Relaxed surfaces of Sc5Hg2B8 (P-3m1)

Miller indices refer to the conventional cell with roughly a = 3.2 Å, c = 21.3 Å. A slab's termination, or an adsorbate's site, needn't be the most stable one. Unless it was free, the lattice is the bulk crystal's, which may come from another functional.

A (0001) slab (8 B, 2 Hg and 5 Sc atoms), relaxed in RPBE:
15
Lattice="3.1933 0 0 -1.5967 2.7655 0 0 0 33.9221" pbc="T T F"
Hg 1.597 0.922 7.359
Sc 0 0 9.935
B 1.597 0.922 11.628
B 0 1.844 11.629
Sc 0 0 13.421
B 1.597 0.922 15.189
B 0 1.844 15.189
Sc 0 0 16.961
B 1.597 0.922 18.733
B 0 1.844 18.733
Sc 0 0 20.501
B 1.597 0.922 22.293
B 0 1.844 22.294
Sc 0 0 23.987
Hg 0 1.844 26.563

A (0001) slab with O added as an adsorbate (32 B, 8 Hg, 1 O and 20 Sc atoms), relaxed in RPBE with the first 32 atoms held:
61
Lattice="6.3867 0 0 -3.1933 5.531 0 0 0 33.9221" pbc="T T F"
Hg 1.597 0.922 6.109
Hg 4.79 0.922 6.109
Hg 0 3.687 6.109
Hg 3.193 3.687 6.109
Sc 0 0 8.685
Sc 3.193 0 8.685
Sc -1.597 2.766 8.685
Sc 1.597 2.766 8.685
B 1.597 0.922 10.378
B 4.79 0.922 10.378
B 0 1.844 10.379
B 3.193 1.844 10.379
B 0 3.687 10.378
B 3.193 3.687 10.378
B -1.597 4.609 10.379
B 1.597 4.609 10.379
Sc 0 0 12.171
Sc 3.193 0 12.171
Sc -1.597 2.766 12.171
Sc 1.597 2.766 12.171
B 1.597 0.922 13.939
B 4.79 0.922 13.939
B 0 1.844 13.939
B 3.193 1.844 13.939
B 0 3.687 13.939
B 3.193 3.687 13.939
B -1.597 4.609 13.939
B 1.597 4.609 13.939
Sc 0 0 15.711
Sc 3.193 0 15.711
Sc -1.597 2.766 15.711
Sc 1.597 2.766 15.711
B 1.597 0.922 17.478
B 4.79 0.922 17.478
B 0 1.844 17.477
B 3.193 1.844 17.48
B 0 3.687 17.479
B 3.193 3.687 17.478
B -1.597 4.609 17.477
B 1.597 4.609 17.477
Sc 0 0 19.248
Sc 3.193 0 19.252
Sc -1.596 2.766 19.252
Sc 1.596 2.766 19.252
B 1.602 0.925 21.042
B 4.785 0.925 21.042
B 0 1.845 21.028
B 0 3.687 21.044
B 3.193 3.682 21.042
B -1.595 4.608 21.028
B 1.595 4.608 21.028
B 3.193 1.844 21.054
Sc 0 0 22.681
Sc -1.573 2.779 22.74
Sc 1.573 2.779 22.74
Sc 0 5.504 22.74
Hg 0 1.811 25.194
Hg -1.625 4.626 25.194
Hg 1.625 4.626 25.194
Hg 3.193 1.844 25.328
O 0 0 26.619

A (0001) slab with O added as an adsorbate (32 B, 8 Hg, 1 O and 20 Sc atoms), relaxed in RPBE with the first 32 atoms held:
61
Lattice="6.3867 0 0 -3.1933 5.531 0 0 0 33.9221" pbc="T T F"
Hg 1.597 0.922 6.109
Hg 4.79 0.922 6.109
Hg 0 3.687 6.109
Hg 3.193 3.687 6.109
Sc 0 0 8.685
Sc 3.193 0 8.685
Sc -1.597 2.766 8.685
Sc 1.597 2.766 8.685
B 1.597 0.922 10.378
B 4.79 0.922 10.378
B 0 1.844 10.379
B 3.193 1.844 10.379
B 0 3.687 10.378
B 3.193 3.687 10.378
B -1.597 4.609 10.379
B 1.597 4.609 10.379
Sc 0 0 12.171
Sc 3.193 0 12.171
Sc -1.597 2.766 12.171
Sc 1.597 2.766 12.171
B 1.597 0.922 13.939
B 4.79 0.922 13.939
B 0 1.844 13.939
B 3.193 1.844 13.939
B 0 3.687 13.939
B 3.193 3.687 13.939
B -1.597 4.609 13.939
B 1.597 4.609 13.939
Sc 0 0 15.711
Sc 3.193 0 15.711
Sc -1.597 2.766 15.711
Sc 1.597 2.766 15.711
B 1.597 0.922 17.479
B 4.79 0.922 17.476
B 0 1.844 17.479
B 3.193 1.844 17.479
B 0 3.687 17.479
B 3.193 3.687 17.479
B -1.597 4.609 17.476
B 1.597 4.609 17.479
Sc 1.597 2.765 19.248
Sc 0.001 -0.001 19.251
Sc 3.193 0 19.251
Sc -1.597 2.766 19.251
B 1.597 0.928 21.046
B 4.79 0.922 21.032
B 0.006 1.847 21.037
B 3.187 1.847 21.037
B 0.005 3.684 21.046
B 3.188 3.684 21.046
B -1.597 4.609 21.033
B 1.596 4.602 21.037
Sc 3.2 0.004 22.702
Sc 6.379 0.004 22.702
Sc 4.79 2.757 22.702
Sc 1.597 2.765 22.803
Hg -0.006 1.84 25.219
Hg 3.199 1.84 25.217
Hg -1.598 4.609 25.201
Hg 1.596 4.616 25.217
O 4.788 0.921 26.589
